Relaxed structures: Pm-3m Ti3InN(111) on P63/mmc WSe2(0001)

1 cell of Ti3InN(111) on 3 of WSe2(0001), with [1-10] along [1-100]; the film is strained by −3.3% and −3.3% in the plane and +3.7% along its normal. The learned potential PET-MAD placed the film on the substrate, for up to three pairs of terminations. DFT then relaxed up to 6 Å on each side of the interface, with the rest of the substrate held and the rest of the film rigid, and the same atoms of each slab alone.

The interface (5 In, 5 N, 24 Se, 15 Ti and 12 W atoms), relaxed in r2SCAN+rVV10:
61
Lattice="0 5.7146 0 -4.949 -2.8573 0 0 0 50.4" pbc="T T F"
Se -4.942 0.946 6.924
Se -1.643 0.946 6.924
Se -3.293 3.803 6.924
W -4.945 -0.959 8.587
W -3.296 1.898 8.587
W -1.646 4.755 8.587
Se -4.945 0.945 10.248
Se -1.646 0.945 10.248
Se -3.295 3.802 10.248
Se -1.65 -0.952 13.564
Se -3.299 1.905 13.564
Se 0 1.905 13.564
W -3.299 -1.905 15.23
W -1.65 0.952 15.23
W 0 3.81 15.23
Se -1.65 -0.952 16.896
Se -3.299 1.905 16.896
Se 0 1.905 16.896
Se -3.299 -1.905 20.105
Se -1.65 0.952 20.105
Se 0 3.81 20.105
W -1.65 -0.952 21.771
W -3.299 1.905 21.771
W 0 1.905 21.771
Se -3.299 -1.905 23.438
Se -1.65 0.952 23.438
Se 0 3.81 23.438
Se -3.33 1.848 26.712
Se -0.021 1.835 26.699
Se -1.719 4.678 26.727
W -1.669 0.911 28.359
W -3.382 3.721 28.405
W -0.019 3.721 28.358
Se -1.691 4.688 30.008
Se -3.307 1.757 30.121
Se -0.075 1.891 30.128
Ti -2.958 3.82 32.132
Ti -2.995 1.059 32.604
Ti -0.513 2.382 32.656
In -0.551 5.352 32.689
N -2.271 2.642 33.728
Ti -3.902 2.683 35.027
Ti -1.457 4.077 35.014
In -3.898 -0.213 35.052
Ti -1.45 1.259 35.104
N -0.608 -0.218 36.276
Ti -4.73 -1.633 37.548
Ti -2.255 -0.205 37.55
Ti -4.729 1.225 37.549
In -2.255 2.653 37.55
N -3.906 -0.204 38.796
Ti -3.073 -1.636 40.025
In -0.602 -0.201 40.003
Ti -3.071 1.231 40.023
Ti -0.61 2.653 40.031
N -2.254 2.655 41.295
In -3.902 -0.202 42.431
Ti -1.439 1.243 42.608
Ti -3.883 2.653 42.611
Ti -1.438 4.062 42.616
N -0.603 -0.204 43.494

The strained slab of Pm-3m Ti3InN(111) alone (5 In, 5 N and 15 Ti atoms), relaxed in r2SCAN+rVV10:
25
Lattice="0 5.7146 0 -4.949 -2.8573 0 0 0 25.6" pbc="T T F"
In -0.591 -0.286 7.183
Ti -3.058 -1.726 7.687
Ti -3.065 1.144 7.7
Ti -0.605 2.571 7.688
N -2.242 2.57 8.872
In -3.893 -0.29 10.093
Ti -1.41 1.127 10.078
Ti -3.907 2.568 10.078
Ti -1.408 4.014 10.073
N -0.593 -0.289 11.329
Ti -4.717 -1.718 12.577
Ti -2.242 -0.29 12.578
Ti -4.716 1.14 12.578
In -2.242 2.568 12.578
N -3.892 -0.289 13.825
In -0.588 -0.286 15.032
Ti -3.059 -1.721 15.053
Ti -3.058 1.147 15.052
Ti -0.596 2.568 15.059
N -2.241 2.57 16.323
In -3.889 -0.287 17.46
Ti -1.426 1.158 17.637
Ti -3.87 2.568 17.64
Ti -1.424 3.978 17.644
N -0.59 -0.289 18.522

The interface (5 In, 5 N, 24 Se, 15 Ti and 12 W atoms), relaxed in r2SCAN+rVV10:
61
Lattice="0 5.7146 0 -4.949 -2.8573 0 0 0 50.4" pbc="T T F"
Se -4.942 0.946 6.69
Se -1.643 0.946 6.69
Se -3.293 3.803 6.69
W -4.945 -0.959 8.353
W -3.296 1.898 8.353
W -1.646 4.755 8.353
Se -4.945 0.945 10.014
Se -1.646 0.945 10.014
Se -3.295 3.802 10.014
Se -1.65 -0.952 13.33
Se -3.299 1.905 13.33
Se 0 1.905 13.33
W -3.299 -1.905 14.996
W -1.65 0.952 14.996
W 0 3.81 14.996
Se -1.65 -0.952 16.662
Se -3.299 1.905 16.662
Se 0 1.905 16.662
Se -3.299 -1.905 19.871
Se -1.65 0.952 19.871
Se 0 3.81 19.871
W -1.65 -0.952 21.538
W -3.299 1.905 21.538
W 0 1.905 21.538
Se -3.299 -1.905 23.204
Se -1.65 0.952 23.204
Se 0 3.81 23.204
Se -1.703 -0.914 26.463
Se -3.348 1.94 26.462
Se -0.049 1.946 26.463
W -3.352 -1.87 28.128
W -1.697 0.992 28.129
W -0.053 3.852 28.129
Se -1.716 -0.912 29.794
Se -3.345 1.931 29.795
Se -0.042 1.955 29.795
N -0.068 0.044 32.343
Ti -4.191 -1.327 33.159
Ti -1.766 0.02 33.159
Ti -4.145 1.447 33.162
In -1.717 2.903 33.258
N -3.367 0.044 34.466
Ti -2.55 -1.38 35.748
In -0.068 0.042 35.709
Ti -2.543 1.462 35.748
Ti -0.058 2.901 35.75
N -1.72 2.9 36.983
In -3.369 0.043 38.243
Ti -0.894 1.472 38.243
Ti -3.369 2.9 38.243
Ti -0.895 4.329 38.242
N -0.07 0.042 39.472
Ti -4.206 -1.408 40.739
Ti -1.692 0.045 40.743
Ti -4.203 1.499 40.741
In -1.714 2.905 40.67
N -3.371 0.044 41.916
Ti -2.538 -1.361 43.125
Ti -2.543 1.455 43.126
Ti -0.039 2.901 43.141
In -0.056 0.048 43.739

The strained slab of Pm-3m Ti3InN(111) alone (5 In, 5 N and 15 Ti atoms), relaxed in r2SCAN+rVV10:
25
Lattice="0 5.7146 0 -4.949 -2.8573 0 0 0 25.6" pbc="T T F"
N -0.071 0.048 7.102
Ti -4.175 -1.346 7.953
Ti -1.76 0.049 7.954
Ti -4.175 1.443 7.954
In -1.721 2.905 7.985
N -3.371 0.047 9.244
Ti -2.553 -1.375 10.528
In -0.073 0.044 10.486
Ti -2.552 1.464 10.529
Ti -0.062 2.901 10.528
N -1.722 2.902 11.76
In -3.371 0.046 13.025
Ti -0.896 1.475 13.025
Ti -3.371 2.903 13.025
Ti -0.897 4.331 13.024
N -0.072 0.045 14.254
Ti -4.208 -1.405 15.521
Ti -1.695 0.048 15.525
Ti -4.205 1.502 15.523
In -1.716 2.907 15.452
N -3.373 0.047 16.698
Ti -2.54 -1.358 17.907
Ti -2.545 1.458 17.908
Ti -0.041 2.904 17.923
In -0.058 0.051 18.521
